Relaxed point defects in Al4SnO7 (Pmn21)

Each is one defect in a periodic cell, named by the atoms that it adds and removes. Nearby atoms may have rearranged, and its site needn't be the most stable one. Unless it was free, the lattice is the bulk crystal's, which may come from another functional.

One interstitial N atom (Al32NO56Sn8, charge +2, atomic moments summing to 0.7 μB), loosely relaxed in r2SCAN:
97
Lattice="0 -10.355 0 0 -5.1775 9.9318 -12.64 0 0" pbc="T T T"
Al -1.437 -4.263 0.017
Al -3.085 -1.703 0.008
Al -9.594 -6.81 0.111
Al -9.609 -1.768 0.146
O -1.551 -6.002 0.342
O -1.577 -0.811 0.326
O -11.092 -0.84 0.448
O -12.629 -8.788 0.464
O -11.091 -6.019 0.717
O -9.82 -8.467 0.769
O -2.739 -8.439 0.757
O -4.462 -6.216 0.775
O -8.215 -6.111 0.827
O -12.623 -3.556 0.765
O -2.756 -3.282 0.787
O -8.209 -1.062 0.823
O -4.47 -1.056 0.751
O -9.791 -3.34 0.956
Al -11.2 -4.378 1.301
Sn -0.183 -7.091 1.739
Sn -0.103 -1.502 1.739
Al -4.777 -11.249 2.418
Al -4.766 -6.069 2.448
Al -7.801 -11.212 2.466
Al -9.378 -8.662 2.488
Al -3.24 -8.67 2.464
Al -7.784 -6.07 2.475
Al -3.206 -3.494 2.493
Al -9.193 -3.43 2.624
O -4.758 -9.522 2.797
O -7.87 -9.505 2.87
O -4.723 -4.348 2.871
O -6.279 -6.812 2.96
O -6.293 -1.61 2.969
O -7.818 -4.391 3.053
O -10.765 -4.179 3.086
O -1.905 -9.414 3.219
O -10.798 -9.284 3.196
O -1.848 -4.207 3.228
O -9.038 -7.074 3.314
O -3.523 -7.088 3.279
O -3.523 -1.895 3.261
O -9.046 -1.85 3.353
Sn -6.25 -8.664 4.142
Sn -6.155 -3.41 4.221
Al -11.229 -9.502 4.829
Al -11.126 -4.286 4.839
Al -1.593 -9.482 4.898
Al -1.568 -4.318 4.903
Al -9.579 -11.98 5.03
Al -3.119 -12.043 4.983
Al -9.609 -6.977 4.972
Al -3.142 -6.884 5.013
O -11.169 -11.221 5.246
O -0.075 -8.722 5.331
O -11.013 -5.978 5.253
O -0.011 -3.574 5.323
O -1.592 -11.197 5.367
O -1.615 -6.022 5.37
O -4.496 -11.376 5.723
O -9.896 -3.278 5.692
O -2.797 -3.289 5.723
O -8.294 -11.262 5.844
O -10.04 -8.551 5.751
O -2.804 -8.483 5.766
O -4.522 -6.212 5.751
O -8.28 -6.852 6.115
Sn -0.044 -12.133 6.544
Sn -0.052 -6.914 6.57
Al -8.945 -8.341 7.115
Al -4.815 -11.212 7.398
Al -4.819 -6.046 7.433
Al -9.472 -13.779 7.467
Al -3.237 -13.817 7.451
Al -7.886 -11.178 7.496
Al -3.18 -8.644 7.51
Al -7.891 -6.045 7.648
O -7.955 -4.311 7.727
O -7.804 -9.442 7.839
O -4.75 -4.314 7.82
O -6.349 -11.926 7.928
N -11.757 -9.89 7.901
O -4.683 -9.516 7.878
O -6.33 -6.716 8.065
O -10.808 -14.517 8.21
O -1.821 -14.456 8.151
O -3.551 -12.22 8.213
O -3.538 -7.038 8.223
O -9.19 -12.178 8.29
O -10.662 -9.614 8.269
O -1.739 -9.16 8.278
O -9.193 -7.101 8.378
Sn -6.301 -13.768 9.093
Sn -6.214 -8.617 9.214
Al -1.522 -14.633 9.819
Al -11.081 -14.665 9.894
Al -3.083 -12.011 9.927

One interstitial Cl atom (Al32ClO56Sn8, charge -1), loosely relaxed in r2SCAN:
97
Lattice="0 -10.355 0 0 -5.1775 9.9318 -12.64 0 0" pbc="T T T"
Al -11.072 -9.544 0.037
Al -1.543 -9.542 0.04
Al -3.138 -6.921 0.054
Al -3.104 -1.771 0.056
Al -9.511 -1.747 0.055
O -10.982 -6.099 0.356
O -1.637 -6.071 0.384
O -11.042 -0.918 0.419
O -1.589 -0.909 0.403
O -12.634 -8.881 0.483
O -12.617 -3.661 0.47
O -9.816 -8.531 0.806
O -2.776 -8.512 0.803
O -8.14 -6.275 0.777
O -4.516 -6.276 0.813
O -2.76 -3.355 0.813
O -9.853 -3.343 0.811
O -4.478 -1.1 0.777
O -8.165 -1.024 0.789
Sn -12.628 -7.036 1.692
Sn -12.611 -1.832 1.7
Al -7.854 -6.019 2.445
Al -4.773 -11.201 2.455
Al -7.853 -11.142 2.469
Al -4.814 -6.049 2.481
Al -3.195 -3.492 2.548
Al -9.442 -8.584 2.57
Al -3.165 -8.612 2.567
Al -9.447 -3.43 2.568
O -4.545 -9.562 2.914
O -7.932 -4.297 2.857
O -4.711 -4.334 2.876
O -6.325 -1.569 2.928
O -8.018 -9.488 2.964
O -6.343 -6.651 3.095
O -10.951 -9.106 3.188
O -1.655 -9.016 3.281
O -9.091 -6.967 3.339
O -3.556 -7.013 3.329
O -1.778 -4.101 3.29
O -10.839 -4.044 3.337
O -3.554 -1.91 3.285
O -9.117 -1.819 3.271
Sn -6.33 -3.334 4.132
Cl -11.937 -6.664 4.592
Sn -6.368 -8.198 4.664
Al -1.563 -9.455 4.935
Al -11.191 -9.186 4.889
Al -3.142 -12.049 5.015
Al -9.52 -11.866 4.998
Al -11.015 -4.262 5.034
Al -1.578 -4.318 4.967
Al -3.244 -6.933 5.085
Al -9.405 -6.772 5.107
O -1.702 -11.146 5.285
O -10.883 -10.86 5.352
O -8.023 -11.458 5.718
O -2.037 -5.849 5.673
O -0.003 -4.103 5.74
O -10.067 -13.306 5.801
O -4.566 -11.518 5.779
O -0.068 -9.17 5.785
O -2.858 -8.535 5.769
O -9.876 -8.361 5.795
O -7.746 -6.814 5.757
O -4.795 -6.621 5.795
O -2.782 -3.267 5.78
O -9.903 -5.329 5.971
Sn -12.463 -11.008 6.87
Sn -0.226 -5.677 7.218
Al -9.508 -14.131 7.279
Al -7.853 -11.399 7.413
Al -4.815 -11.352 7.45
Al -7.796 -6.26 7.419
Al -3.206 -13.928 7.464
Al -9.444 -8.759 7.462
Al -3.215 -8.771 7.491
Al -4.828 -6.226 7.485
O -7.89 -4.521 7.689
O -4.694 -4.493 7.771
O -7.95 -9.665 7.859
O -4.734 -9.632 7.887
O -6.324 -12.072 7.979
O -6.313 -6.9 8.13
O -1.808 -14.64 8.24
O -9.044 -12.482 8.218
O -10.82 -9.476 8.212
O -1.838 -9.448 8.238
O -10.863 -14.613 8.269
O -3.554 -12.366 8.274
O -9.087 -7.19 8.271
O -3.501 -7.165 8.256
Sn -6.407 -13.972 9.054
Sn -6.361 -8.822 9.197
Al -9.483 -12.158 9.912
Al -11.077 -9.566 9.925
Al -1.523 -9.552 9.922

One interstitial Cl atom (Al32ClO56Sn8, charge +1), loosely relaxed in r2SCAN:
97
Lattice="0 -10.355 0 0 -5.1775 9.9318 -12.64 0 0" pbc="T T T"
Al -11.092 -9.458 0.02
Al -1.509 -9.459 0.006
Al -3.064 -6.856 0.037
Al -11.094 -4.312 0.013
Al -9.537 -6.859 0.051
Al -9.53 -1.677 0.092
Al -3.072 -1.681 0.079
O -11.066 -6.031 0.446
O -1.533 -6.03 0.427
O -12.623 -8.733 0.516
O -12.618 -3.589 0.532
O -11.021 -0.801 0.516
O -1.586 -0.8 0.504
O -9.823 -8.457 0.823
O -2.777 -8.455 0.807
O -8.172 -6.169 0.791
O -4.428 -6.171 0.781
O -9.842 -3.289 0.819
O -2.753 -3.292 0.806
O -4.473 -1.054 0.804
O -8.135 -1.038 0.817
Sn -12.627 -6.901 1.691
Sn -12.626 -1.737 1.762
Al -4.789 -6.052 2.441
Al -4.791 -11.252 2.472
Al -7.808 -11.248 2.484
Al -9.35 -8.678 2.518
Al -3.244 -8.676 2.504
Al -7.815 -6.052 2.452
Al -9.375 -3.476 2.529
Al -3.224 -3.479 2.514
O -7.835 -9.524 2.881
O -4.754 -9.528 2.869
O -7.874 -4.346 2.902
O -4.729 -4.344 2.889
O -6.3 -6.784 2.956
O -6.298 -1.625 3.005
O -10.695 -9.362 3.302
O -1.887 -9.346 3.283
O -9.044 -7.084 3.299
O -3.557 -7.083 3.286
O -10.772 -4.102 3.277
O -1.833 -4.114 3.266
O -9.062 -1.892 3.315
O -3.529 -1.892 3.299
Sn -6.294 -8.639 4.159
Sn -6.298 -3.468 4.187
Al -11.022 -9.569 4.949
Al -1.573 -9.566 4.931
Al -11.071 -4.237 4.938
Al -1.53 -4.238 4.927
Al -9.504 -12.071 5.033
Al -3.101 -12.072 5.02
Al -9.46 -6.914 5.005
Al -3.143 -6.915 4.992
O -11.035 -6.022 5.232
O -1.569 -6.023 5.232
O -11.06 -11.261 5.385
O -1.55 -11.256 5.373
O -12.62 -8.836 5.353
O -12.623 -3.652 5.508
O -8.187 -11.314 5.779
O -4.432 -11.335 5.762
O -9.922 -8.44 5.83
O -2.681 -8.443 5.812
O -8.181 -6.186 5.818
O -4.423 -6.19 5.806
O -9.807 -3.315 5.8
O -2.792 -3.314 5.788
Sn -12.622 -6.96 5.951
Sn -12.628 -12.128 6.731
Al -7.828 -11.208 7.448
Al -4.778 -11.212 7.433
Al -9.374 -13.84 7.537
Al -3.226 -13.839 7.524
Al -3.192 -8.666 7.538
Al -7.829 -6.063 7.489
Al -4.772 -6.064 7.478
Al -9.401 -8.665 7.552
O -4.732 -9.491 7.84
O -6.301 -11.945 7.928
O -7.857 -9.486 7.855
O -7.864 -4.342 7.89
O -4.734 -4.343 7.879
O -6.299 -6.789 7.967
Cl -12.603 -6.764 8.176
O -10.762 -14.475 8.281
O -1.836 -14.474 8.267
O -9.072 -12.232 8.269
O -3.526 -12.23 8.253
O -10.723 -9.445 8.277
O -1.857 -9.428 8.26
O -9.111 -7.058 8.297
O -3.489 -7.059 8.283
Sn -6.298 -13.78 9.155
Sn -6.293 -8.632 9.164
Al -1.497 -9.487 9.93

One interstitial Cl atom (Al32ClO56Sn8, atomic moments summing to 0.9 μB), loosely relaxed in r2SCAN:
97
Lattice="0 -10.355 0 0 -5.1775 9.9318 -12.64 0 0" pbc="T T T"
Al -11.061 -9.595 0.036
Al -9.506 -6.985 0.006
Al -11.091 -4.456 0.018
Al -1.511 -4.446 0.037
Al -9.516 -1.798 0.047
Al -1.554 -9.585 0.057
Al -3.104 -6.941 0.07
Al -3.088 -1.808 0.062
O -11.035 -0.955 0.412
O -1.573 -0.945 0.398
O -11.028 -6.163 0.489
O -1.573 -6.145 0.519
O -12.616 -3.693 0.472
O -12.627 -8.951 0.56
O -9.821 -8.565 0.777
O -2.771 -8.541 0.806
O -8.146 -6.321 0.802
O -4.48 -6.3 0.837
O -9.848 -3.395 0.793
O -2.751 -3.393 0.82
O -8.154 -1.073 0.751
O -4.447 -1.089 0.77
Sn -12.609 -1.914 1.723
Sn -12.599 -7.285 1.839
Al -7.85 -11.162 2.43
Al -4.738 -11.193 2.451
Al -9.453 -8.56 2.539
Al -7.836 -6.032 2.461
Al -4.808 -6.039 2.494
Al -9.434 -3.45 2.547
Al -3.139 -8.557 2.568
Al -3.189 -3.496 2.558
O -7.932 -4.318 2.864
O -4.712 -4.326 2.882
O -6.304 -1.542 2.907
O -4.423 -9.589 2.981
O -8.125 -9.543 2.958
O -11.071 -8.893 3.111
O -6.328 -6.645 3.127
O -1.533 -8.809 3.217
O -9.092 -6.969 3.347
O -1.767 -4.087 3.3
O -10.876 -3.966 3.299
O -9.076 -1.855 3.251
O -3.539 -1.913 3.283
O -3.556 -6.987 3.366
Sn -6.322 -3.302 4.115
Cl -12.287 -6.504 4.228
Al -11.181 -9.213 4.826
Sn -6.302 -8.126 4.771
Al -1.514 -9.346 4.879
Al -3.119 -11.987 4.998
Al -9.504 -11.889 4.961
Al -1.587 -4.291 4.982
Al -11.043 -4.228 4.986
Al -3.249 -6.892 5.121
Al -9.352 -6.791 5.108
O -1.671 -11.05 5.17
O -10.916 -10.901 5.179
O -8.057 -11.43 5.736
O -0.023 -9.11 5.745
O -0.004 -4.068 5.743
O -10.03 -13.34 5.789
O -4.529 -11.464 5.791
O -2.801 -8.495 5.775
O -9.923 -8.356 5.761
O -7.74 -6.775 5.804
O -4.83 -6.682 5.825
O -2.139 -5.751 5.758
O -2.726 -3.173 5.797
O -10.119 -5.448 5.872
Sn -12.531 -11.024 6.758
Al -9.538 -14.047 7.333
Sn -0.137 -5.572 7.271
Al -7.859 -11.375 7.424
Al -3.16 -13.925 7.459
Al -4.802 -11.35 7.462
Al -9.475 -8.778 7.454
Al -3.187 -8.804 7.498
Al -7.808 -6.257 7.48
Al -4.809 -6.241 7.519
O -7.968 -4.517 7.699
O -4.649 -4.503 7.759
O -7.95 -9.639 7.853
O -4.733 -9.625 7.891
O -6.327 -12.072 7.972
O -9.082 -12.445 8.235
O -10.795 -9.574 8.235
O -9.134 -7.2 8.249
O -6.312 -6.879 8.167
O -10.932 -14.597 8.254
O -1.742 -14.601 8.258
O -3.54 -12.371 8.294
O -1.864 -9.575 8.276
O -3.476 -7.197 8.261
Sn -6.378 -13.967 9.04
Sn -6.352 -8.824 9.21

One interstitial Fe atom (Al32FeO56Sn8, charge +2, atomic moments summing to 3.9 μB), loosely relaxed in r2SCAN:
97
Lattice="0 -10.355 0 0 -5.1775 9.9318 -12.64 0 0" pbc="T T T"
Al -11.124 -4.257 0.026
Al -1.535 -4.257 0.026
Al -9.606 -6.871 0.05
Al -3.049 -6.873 0.05
Al -9.539 -1.691 0.054
Al -3.117 -1.691 0.053
O -11.078 -5.98 0.44
O -1.578 -5.98 0.441
O -11.04 -0.835 0.44
O -1.615 -0.836 0.439
O -0.008 -8.746 0.492
O -0.009 -3.542 0.54
O -8.147 -6.264 0.709
O -4.508 -6.265 0.709
O -9.902 -8.459 0.813
O -2.754 -8.461 0.812
O -9.827 -3.283 0.837
O -2.833 -3.284 0.837
O -8.105 -1.08 0.765
O -4.55 -1.079 0.765
Sn -0.008 -6.905 1.707
Sn -0.008 -1.724 1.753
Al -7.869 -11.159 2.423
Al -4.788 -11.159 2.423
Al -7.908 -6.047 2.375
Al -4.749 -6.047 2.375
Al -9.477 -8.623 2.532
Al -3.181 -8.624 2.531
Al -9.4 -3.432 2.574
Al -3.257 -3.431 2.574
O -7.921 -9.434 2.815
O -4.737 -9.434 2.816
O -7.962 -4.398 2.943
O -4.693 -4.399 2.946
O -6.328 -6.557 3.073
O -6.328 -11.645 3.151
O -10.801 -9.319 3.32
O -1.856 -9.319 3.319
O -9.119 -7.029 3.275
O -3.537 -7.03 3.274
O -10.83 -3.982 3.314
O -1.824 -3.976 3.313
O -9.05 -1.816 3.329
O -3.606 -1.815 3.329
Sn -6.329 -8.616 4.081
Sn -6.33 -4.51 4.533
Al -9.543 -12.036 5.034
Al -3.111 -12.036 5.033
Fe -6.327 -11.724 5.047
Al -11.116 -9.418 4.994
Al -1.54 -9.418 4.993
Al -9.532 -6.807 5.003
Al -3.123 -6.807 5.002
Al -11.133 -4.229 4.973
Al -1.522 -4.228 4.972
O -11.04 -5.951 5.369
O -1.615 -5.95 5.364
O -10.983 -11.122 5.471
O -1.671 -11.122 5.47
O -0.008 -8.713 5.502
O -0.007 -3.519 5.532
O -8.104 -6.115 5.712
O -4.552 -6.116 5.711
O -8.05 -11.483 5.83
O -4.604 -11.484 5.83
O -9.828 -8.404 5.784
O -2.829 -8.404 5.783
O -9.832 -3.265 5.793
O -2.825 -3.265 5.792
Sn -0.008 -12.029 6.736
Sn -0.008 -6.828 6.674
Al -7.856 -6.027 7.434
Al -4.799 -6.028 7.433
Al -9.436 -13.84 7.516
Al -3.219 -13.841 7.514
Al -9.441 -8.623 7.515
Al -3.218 -8.624 7.514
Al -7.883 -11.217 7.592
Al -4.773 -11.217 7.592
O -7.919 -9.491 7.845
O -4.741 -9.491 7.843
O -7.892 -4.309 7.849
O -4.764 -4.309 7.846
O -6.327 -6.752 7.918
O -6.328 -11.947 7.968
O -10.8 -14.526 8.248
O -1.856 -14.528 8.247
O -9.107 -7.02 8.243
O -3.55 -7.021 8.244
O -9.181 -12.221 8.252
O -3.476 -12.223 8.252
O -10.798 -9.285 8.283
O -1.863 -9.288 8.283
Sn -6.327 -13.843 9.194
Sn -6.328 -8.546 9.165
Al -11.137 -14.667 9.918
Al -1.518 -14.668 9.918

One interstitial Fe atom (Al32FeO56Sn8, charge +4, atomic moments summing to 3.8 μB), loosely relaxed in r2SCAN:
97
Lattice="0 -10.355 0 0 -5.1775 9.9318 -12.64 0 0" pbc="T T T"
Al -9.76 -6.915 0.016
Al -1.7 -4.393 0.04
Sn -6.326 -2.498 0.014
Al -3.133 -1.741 0.032
Al -2.87 -7.013 0.088
O -0.124 -3.589 0.122
O -10.985 -0.82 0.266
O -1.658 -0.863 0.38
O -1.485 -6.072 0.543
O -11.169 -6.023 0.495
O -8.251 -6.029 0.529
O -12.638 -8.804 0.568
O -4.319 -6.054 0.551
O -8.031 -1.271 0.738
O -2.794 -8.579 0.844
O -9.84 -8.48 0.812
O -10.003 -3.261 0.841
O -4.652 -1.195 0.762
O -2.775 -3.246 0.905
Sn -0.002 -1.82 1.529
Sn -12.609 -6.992 1.88
Al -7.866 -5.983 2.28
Al -4.735 -5.998 2.287
Al -7.856 -11.248 2.46
Al -4.812 -11.234 2.499
Al -9.429 -8.652 2.527
Al -9.483 -3.434 2.546
Al -3.193 -8.682 2.57
O -6.306 -6.757 2.639
Al -3.19 -3.419 2.623
O -7.918 -4.293 2.731
O -7.886 -9.518 2.765
O -4.749 -9.511 2.832
O -4.718 -4.323 2.806
O -6.334 -1.657 2.862
O -9.029 -7.019 3.186
O -3.56 -7.029 3.198
O -10.8 -9.271 3.293
O -1.812 -9.267 3.339
O -10.798 -4.141 3.327
O -1.792 -4.069 3.312
O -9.083 -1.841 3.315
O -3.579 -1.822 3.356
Sn -6.338 -8.483 3.966
Sn -6.345 -3.51 4.113
Al -11.058 -9.456 4.973
Al -1.496 -9.464 5.003
Al -9.469 -6.834 4.964
Al -3.082 -6.844 4.964
Al -11.05 -4.219 5.008
Al -1.506 -4.196 4.989
Al -9.322 -11.974 5.086
Al -3.279 -11.966 5.123
O -10.952 -5.952 5.42
O -1.611 -5.934 5.371
O -10.817 -11.126 5.488
O -1.792 -11.11 5.533
O -12.593 -8.796 5.539
O -12.597 -3.52 5.539
O -7.665 -11.426 5.565
O -4.955 -11.439 5.582
O -9.755 -8.451 5.724
O -4.553 -6.395 5.728
O -8.018 -6.276 5.693
O -2.727 -8.422 5.813
O -9.708 -3.224 5.778
O -2.855 -3.226 5.778
Fe -6.311 -10.621 6.395
Sn -12.613 -6.823 6.594
Sn -12.562 -12.068 6.713
O -5.021 -9.63 7.418
Al -9.23 -8.778 7.389
Al -3.489 -8.697 7.372
Al -7.825 -6.051 7.375
Al -4.784 -6.053 7.38
Al -9.363 -13.753 7.511
Al -3.182 -13.812 7.507
O -7.703 -9.725 7.567
O -7.909 -4.342 7.831
O -4.693 -4.34 7.773
O -1.8 -14.473 8.248
O -10.825 -14.245 8.245
O -8.974 -7.174 8.213
O -6.303 -6.491 8.166
O -3.453 -12.289 8.348
O -9.03 -12.21 8.323
O -10.419 -9.559 8.327
O -3.621 -7.139 8.259
O -6.155 -11.742 8.379
Al -4.519 -10.882 8.641
O -2.805 -9.768 8.58
Al -7.743 -11.062 8.723
Sn -6.248 -14.013 9.078
Al -1.49 -14.698 9.914
Al -11.126 -14.633 9.886
Al -11.167 -9.516 9.865
Al -9.551 -6.955 9.889

One interstitial Fe atom (Al32FeO56Sn8, atomic moments summing to 2.3 μB), loosely relaxed in r2SCAN:
97
Lattice="0 -10.355 0 0 -5.1775 9.9318 -12.64 0 0" pbc="T T T"
Al -11.1 -9.481 0.024
Al -1.537 -9.481 0.022
Al -9.527 -6.897 0.061
Al -3.11 -6.897 0.059
Al -11.089 -4.321 0.083
Al -1.549 -4.321 0.081
Al -9.544 -1.684 0.061
Al -3.094 -1.684 0.059
O -11.046 -6.04 0.417
O -1.591 -6.041 0.415
O -11.066 -0.848 0.445
O -1.572 -0.848 0.443
O 0.001 -8.765 0.507
O 0.001 -3.603 0.521
O -9.835 -8.481 0.831
O -2.802 -8.481 0.828
O -8.172 -6.206 0.817
O -4.465 -6.207 0.816
O -9.813 -3.301 0.807
O -2.826 -3.3 0.805
O -8.172 -1.004 0.793
O -4.467 -1.005 0.791
Sn 0 -6.95 1.727
Sn 0 -1.717 1.746
Al -7.831 -11.228 2.462
Al -4.808 -11.228 2.46
Al -9.398 -8.665 2.549
Al -3.239 -8.665 2.547
Al -7.842 -6.08 2.49
Al -4.796 -6.081 2.489
Al -9.373 -3.49 2.531
Al -3.265 -3.489 2.529
O -7.891 -9.524 2.911
O -4.746 -9.524 2.909
O -7.876 -4.36 2.9
O -4.762 -4.36 2.898
O -6.319 -6.804 2.995
O -6.319 -1.616 2.959
O -10.808 -9.321 3.242
O -1.83 -9.321 3.24
O -10.786 -4.115 3.231
O -1.852 -4.114 3.228
O -9.099 -7.074 3.315
O -3.538 -7.074 3.312
O -9.055 -1.901 3.29
O -3.583 -1.901 3.288
Sn -6.318 -8.616 4.222
Sn -6.319 -3.445 4.176
Al -11.098 -9.544 4.907
Al -1.539 -9.543 4.906
Al -11.104 -4.298 4.906
Al -1.534 -4.297 4.902
Al -9.478 -12.101 5.014
Al -3.16 -12.1 5.011
Al -9.565 -6.898 5.043
Al -3.072 -6.898 5.041
O -10.996 -11.265 5.306
O -1.642 -11.265 5.304
O 0.001 -3.525 5.347
O -11.004 -5.97 5.365
O -1.634 -5.969 5.361
O 0.001 -9.101 5.533
O -8.117 -11.434 5.779
O -4.521 -11.435 5.777
O -9.864 -8.535 5.769
O -2.773 -8.535 5.767
O -8.133 -6.335 5.786
O -4.505 -6.337 5.784
O -9.83 -3.328 5.773
O -2.808 -3.327 5.77
Sn 0 -12.075 6.529
Sn 0 -6.27 7.123
Al -4.799 -11.249 7.45
Al -7.834 -6.098 7.446
Al -4.804 -6.098 7.444
Al -9.388 -13.86 7.494
Al -3.25 -13.86 7.491
Al -7.838 -11.249 7.452
Fe -12.638 -8.653 7.548
Al -9.44 -8.651 7.494
Al -3.198 -8.651 7.491
O -7.866 -4.366 7.819
O -4.772 -4.366 7.815
O -7.944 -9.534 7.874
O -4.694 -9.534 7.872
O -6.319 -11.949 7.992
O -6.319 -6.811 7.998
O -10.722 -14.524 8.3
O -1.915 -14.523 8.298
O -9.091 -12.259 8.268
O -3.546 -12.259 8.266
O -10.836 -9.304 8.298
O -1.801 -9.305 8.297
O -9.112 -7.074 8.277
O -3.525 -7.074 8.274
Sn -6.318 -13.842 9.133
Sn -6.318 -8.662 9.157

One interstitial Fe atom (Al32FeO56Sn8, charge -2), loosely relaxed in r2SCAN:
97
Lattice="0 -10.355 0 0 -5.1775 9.9318 -12.64 0 0" pbc="T T T"
Al -9.556 -6.859 0.025
Al -3.086 -6.861 0.025
Al -11.123 -4.325 0.012
Al -1.519 -4.327 0.012
Al -11.097 -9.52 0.085
Al -1.545 -9.522 0.086
Al -3.204 -1.75 0.113
Al -9.437 -1.749 0.113
O -11.066 -6.046 0.426
O -1.576 -6.048 0.427
O -0.002 -8.772 0.566
O -10.702 -0.735 0.623
O -1.937 -0.738 0.623
O -8.191 -6.111 0.72
O -4.452 -6.114 0.72
O -0.001 -3.743 0.662
O -9.8 -8.44 0.795
O -2.844 -8.443 0.795
O -9.846 -3.36 0.831
O -2.797 -3.362 0.83
O -7.918 -1.411 0.841
O -4.723 -1.41 0.84
Sn -0.001 -6.953 1.73
Al -7.85 -6.031 2.385
Al -4.793 -6.032 2.385
Al -7.803 -11.358 2.497
Al -4.839 -11.359 2.497
Al -9.361 -8.714 2.487
Al -3.282 -8.715 2.488
Sn -0.001 -2.449 2.509
Al -9.476 -3.454 2.564
Al -3.165 -3.455 2.563
O -7.858 -9.619 2.765
O -4.784 -9.62 2.766
O -6.322 -6.742 2.836
O -8.009 -4.37 2.967
O -4.632 -4.371 2.966
O -11.027 -3.838 3.241
O -1.613 -3.836 3.24
O -6.321 -1.68 3.168
O -10.756 -9.215 3.286
O -1.886 -9.216 3.286
O -8.906 -7.165 3.253
O -3.738 -7.166 3.254
O -9.125 -1.879 3.334
O -3.517 -1.88 3.333
Sn -6.321 -8.604 4.028
Sn -6.32 -3.518 4.293
Al -11.125 -9.31 4.953
Al -1.517 -9.31 4.953
Al -9.353 -6.913 4.966
Al -3.288 -6.913 4.966
O -10.757 -5.966 4.97
O -1.882 -5.967 4.964
Al -11.348 -4.284 4.98
Al -1.292 -4.285 4.979
Al -9.598 -12.031 5.052
Al -3.044 -12.033 5.051
O 0 -2.954 5.171
O -11.005 -11.024 5.409
O -1.638 -11.025 5.407
O -0.001 -8.604 5.366
Fe 0 -6.247 5.443
O -8.145 -11.504 5.78
O -4.498 -11.508 5.779
O -9.762 -8.457 5.779
O -2.88 -8.456 5.778
O -7.989 -6.29 5.773
O -4.65 -6.286 5.773
O -9.97 -3.287 5.781
O -2.671 -3.288 5.78
Sn -0.002 -11.826 6.63
Al -7.849 -11.234 7.441
Al -4.792 -11.235 7.44
Al -9.469 -13.834 7.48
Al -3.173 -13.834 7.479
Al -9.427 -8.655 7.509
Al -3.213 -8.656 7.508
Al -7.829 -6.08 7.454
Al -4.812 -6.08 7.455
Sn -0.003 -5.946 7.719
O -7.902 -9.519 7.834
O -4.738 -9.521 7.834
O -7.935 -4.344 7.818
O -4.707 -4.344 7.819
O -6.321 -11.965 7.955
O -6.321 -6.735 8.072
O -9.11 -12.247 8.245
O -3.531 -12.247 8.245
O -10.818 -14.459 8.316
O -1.824 -14.461 8.317
O -10.767 -9.357 8.284
O -1.874 -9.358 8.284
O -9.077 -7.069 8.287
O -3.564 -7.069 8.287
Sn -6.321 -13.817 9.075
Sn -6.32 -8.599 9.231

One interstitial Fe atom (Al32FeO56Sn8, charge -1, atomic moments summing to 1.8 μB), loosely relaxed in r2SCAN:
97
Lattice="0 -10.355 0 0 -5.1775 9.9318 -12.64 0 0" pbc="T T T"
Al -11.097 -9.505 0.042
Al -1.544 -9.507 0.045
Al -9.535 -6.867 0.026
Al -3.107 -6.869 0.028
Al -9.467 -1.722 0.095
Al -3.173 -1.721 0.096
O -11.055 -6.042 0.403
O -1.588 -6.043 0.407
O -0.001 -8.743 0.508
O -10.814 -0.767 0.543
O -1.824 -0.77 0.546
O -8.175 -6.137 0.746
O -4.47 -6.143 0.747
O -0.002 -3.744 0.659
O -2.831 -8.451 0.796
O -9.812 -8.448 0.796
O -9.857 -3.34 0.831
O -2.788 -3.342 0.831
O -7.977 -1.298 0.824
O -4.662 -1.293 0.823
Sn 0 -6.947 1.66
Al -7.851 -6.039 2.416
Al -4.793 -6.041 2.417
Sn -0.001 -2.383 2.37
Al -7.806 -11.309 2.486
Al -4.837 -11.309 2.486
Al -9.364 -8.702 2.493
Al -3.281 -8.703 2.494
Al -9.465 -3.432 2.557
Al -3.177 -3.433 2.558
O -7.846 -9.573 2.796
O -4.8 -9.572 2.794
O -6.322 -6.737 2.907
O -8.02 -4.366 2.97
O -4.622 -4.368 2.97
O -6.321 -1.665 3.119
O -10.726 -9.322 3.271
O -1.92 -9.324 3.271
O -8.996 -7.123 3.256
O -3.648 -7.124 3.257
O -11.031 -3.791 3.259
O -1.61 -3.79 3.259
O -9.11 -1.861 3.322
O -3.534 -1.862 3.323
Sn -6.322 -8.615 4.1
Sn -6.321 -3.499 4.262
Al -11.114 -9.401 4.928
Al -1.529 -9.402 4.928
Al -9.56 -12.007 5.04
Al -3.081 -12.007 5.041
Al -9.395 -6.899 4.981
Al -3.246 -6.898 4.982
Al -11.222 -4.227 4.982
Al -1.419 -4.227 4.981
O -10.802 -5.911 5.082
O -1.838 -5.911 5.078
O -0.002 -8.695 5.311
O -11.04 -11.109 5.41
O -1.601 -11.11 5.41
Fe 0 -6.529 5.5
O -0.001 -3.247 5.461
O -8.143 -11.399 5.76
O -4.496 -11.397 5.762
O -9.813 -8.454 5.764
O -2.83 -8.454 5.765
O -8.019 -6.294 5.77
O -4.62 -6.288 5.772
O -9.877 -3.272 5.763
O -2.764 -3.272 5.765
Sn -0.001 -11.863 6.729
Al -7.844 -11.207 7.432
Al -4.796 -11.207 7.434
Al -9.428 -13.833 7.484
Al -3.212 -13.834 7.486
Al -9.44 -8.638 7.498
Al -3.2 -8.638 7.499
Al -7.825 -6.082 7.451
Al -4.814 -6.081 7.454
O -7.913 -9.498 7.85
O -7.903 -4.345 7.816
O -4.736 -4.345 7.82
O -6.32 -11.943 7.937
O -4.726 -9.498 7.853
Sn -0.004 -6.255 7.864
O -6.32 -6.762 8.045
O -9.088 -12.238 8.24
O -3.55 -12.238 8.241
O -10.79 -14.46 8.282
O -1.85 -14.464 8.284
O -10.789 -9.335 8.268
O -1.85 -9.335 8.268
O -9.09 -7.056 8.276
O -3.549 -7.056 8.277
Sn -6.32 -13.799 9.082
Sn -6.321 -8.609 9.199
Al -11.112 -9.5 9.929
Al -1.531 -9.501 9.93
